Relaxed structures: Fm-3m RbH(110) on I-42d CdSnP2(110)

2 cells of RbH(110) on 1 of CdSnP2(110), with [1-12] along [1-11]; the film is strained by −0.8% and −3.0% in the plane and +0.8% along its normal. The learned potential PET-MAD placed the film on the substrate, for up to three pairs of terminations. DFT then relaxed up to 6 Å on each side of the interface, with the rest of the substrate held and the rest of the film rigid, and the same atoms of each slab alone.

The interface (11 Cd, 18 H, 22 P, 18 Rb and 11 Sn atoms), relaxed in r2SCAN+rVV10:
80
Lattice="7.1345 0 0 -2.2365 6.7749 0 0 0 53.76" pbc="T T F"
P 2.388 6.079 6.955
P -0.136 2.598 7.228
Cd 2.161 3.69 7.729
Sn 6.722 0.167 7.752
Cd 1.385 6.757 9.265
Sn 5.981 3.425 9.382
P -1.054 5.945 9.377
P 3.621 2.551 9.464
Cd 7.121 0.014 11.525
P 0.04 2.584 11.458
Sn 2.427 3.386 11.513
P 2.462 5.911 11.491
P 3.601 2.514 13.55
Sn 3.567 0 13.582
Cd -1.118 3.388 13.582
P -1.046 5.955 13.615
P 2.521 5.955 15.64
Sn 0 0 15.672
P 0.034 2.514 15.705
Cd 2.449 3.388 15.672
P -1.084 5.902 17.73
Cd 3.567 0 17.763
P 3.64 2.567 17.795
Sn -1.118 3.388 17.763
P 0.072 2.567 19.82
Cd 0 0 19.853
Sn 2.449 3.388 19.853
P 2.483 5.902 19.885
Sn 3.567 0 21.943
P 3.601 2.514 21.91
Cd -1.118 3.388 21.943
P -1.046 5.955 21.976
Sn 0.004 0.011 24.037
P 0.031 2.526 24.044
Cd 2.448 3.382 24.023
P 2.531 5.946 23.994
P 3.645 2.492 26.126
Sn 5.986 3.409 26.078
P -1.068 5.922 26.104
Cd 1.395 6.695 26.163
Sn 2.319 3.515 27.971
Cd 6.998 0.021 28.109
P -0.019 2.633 28.152
P 2.372 5.925 28.368
H 2.771 2.904 29.632
H -1.988 6.744 30.005
Rb 4.898 1.637 30.298
Rb -0.024 5.117 30.332
Rb 3.554 5.135 31.772
Rb 1.168 1.777 31.904
H 3.484 0.077 32.264
H 5.899 3.43 32.26
H 7.021 0.077 34.013
H 2.337 3.478 34.031
Rb 4.682 1.769 34.218
Rb -0.017 5.162 34.205
H 3.449 0.08 36.246
Rb 1.107 1.774 36.246
H 5.899 3.468 36.246
Rb 3.556 5.162 36.246
H 7.017 0.08 38.372
Rb 4.674 1.774 38.372
H 2.331 3.468 38.372
Rb -0.012 5.162 38.372
H 3.449 0.08 40.497
Rb 1.107 1.774 40.497
H 5.899 3.468 40.497
Rb 3.556 5.162 40.497
H 7.008 0.085 42.559
Rb 4.659 1.774 42.627
H 2.323 3.472 42.559
Rb -0.027 5.162 42.627
Rb 1.117 1.785 44.723
Rb 3.566 5.172 44.723
H 3.443 0.074 44.842
H 5.892 3.461 44.842
H 7.023 0.094 46.666
H 2.337 3.482 46.666
Rb 4.674 1.774 46.843
Rb -0.012 5.161 46.843

The strained slab of Fm-3m RbH(110) alone (18 H and 18 Rb atoms), relaxed in r2SCAN+rVV10:
36
Lattice="7.1345 0 0 -2.2365 6.7749 0 0 0 30.24" pbc="T T F"
Rb 4.703 1.748 6.678
Rb -0.012 5.159 6.662
H 2.346 3.468 6.837
H 7.037 0.075 6.855
H 3.451 0.069 8.671
H 5.901 3.458 8.672
Rb 1.118 1.78 8.793
Rb 3.561 5.16 8.798
H 7.015 0.076 10.937
Rb 4.679 1.773 10.87
H 2.33 3.463 10.939
Rb -0.008 5.162 10.864
H 3.45 0.075 12.982
Rb 1.107 1.769 12.982
H 5.899 3.463 12.982
Rb 3.556 5.157 12.982
H 7.017 0.075 15.107
Rb 4.675 1.769 15.107
H 2.332 3.463 15.107
Rb -0.011 5.157 15.107
H 3.45 0.075 17.232
Rb 1.107 1.769 17.232
H 5.899 3.463 17.232
Rb 3.556 5.157 17.232
H 7.009 0.08 19.295
H 2.324 3.467 19.295
Rb 4.659 1.769 19.363
Rb -0.026 5.157 19.363
Rb 1.118 1.78 21.459
Rb 3.567 5.167 21.459
H 3.443 0.069 21.577
H 5.892 3.456 21.577
H 7.023 0.089 23.401
H 2.338 3.477 23.401
Rb 4.675 1.769 23.579
Rb -0.011 5.156 23.579
